Relaxed crystal structures

AgGe2Te3 (P-1), relaxed in r2SCAN+rVV10:
{"group": "P-1", "cell": {"a": 7.4, "b": 7.165, "c": 7.871, "alpha": 87.74, "beta": 92.97, "gamma": 120.81}, "sites": [["Ag", "2i", 0.3285, 0.0118, 0.5557], ["Ge", "2i", -0.0022, -0.0027, 0.1526], ["Ge", "2i", 0.3251, 0.6525, 0.0002], ["Te", "2i", 0.35, -0.0022, 0.2109], ["Te", "2i", -0.0012, 0.3373, 0.2526], ["Te", "2i", 0.6639, 0.6527, 0.2563]]}

InGaTe (P3m1), relaxed in r2SCAN+rVV10:
{"group": "P3m1", "cell": {"a": 4.194, "c": 5.274}, "sites": [["In", "1a", 0, 0, 0], ["Ga", "1b", "1/3", "2/3", 0.3225], ["Te", "1c", "2/3", "1/3", 0.625]]}

InGaTe (P21/m), relaxed in r2SCAN+rVV10:
{"group": "P2_1/m", "cell": {"a": 4.412, "b": 4.765, "c": 8.131, "beta": 91.03}, "sites": [["In", "2e", 0.1289, 0.25, 0.3853], ["Ga", "2e", 0.9934, 0.25, 0.9539], ["Te", "2e", 0.487, 0.25, 0.7437]]}

KGaTe (Cmcm), relaxed in r2SCAN+rVV10:
{"group": "Cmcm", "cell": {"a": 4.35, "b": 17.88, "c": 4.908}, "sites": [["K", "4c", 0, 0.1746, 0.25], ["Ga", "4c", 0, 0.9748, 0.25], ["Te", "4c", 0, 0.3761, 0.25]]}
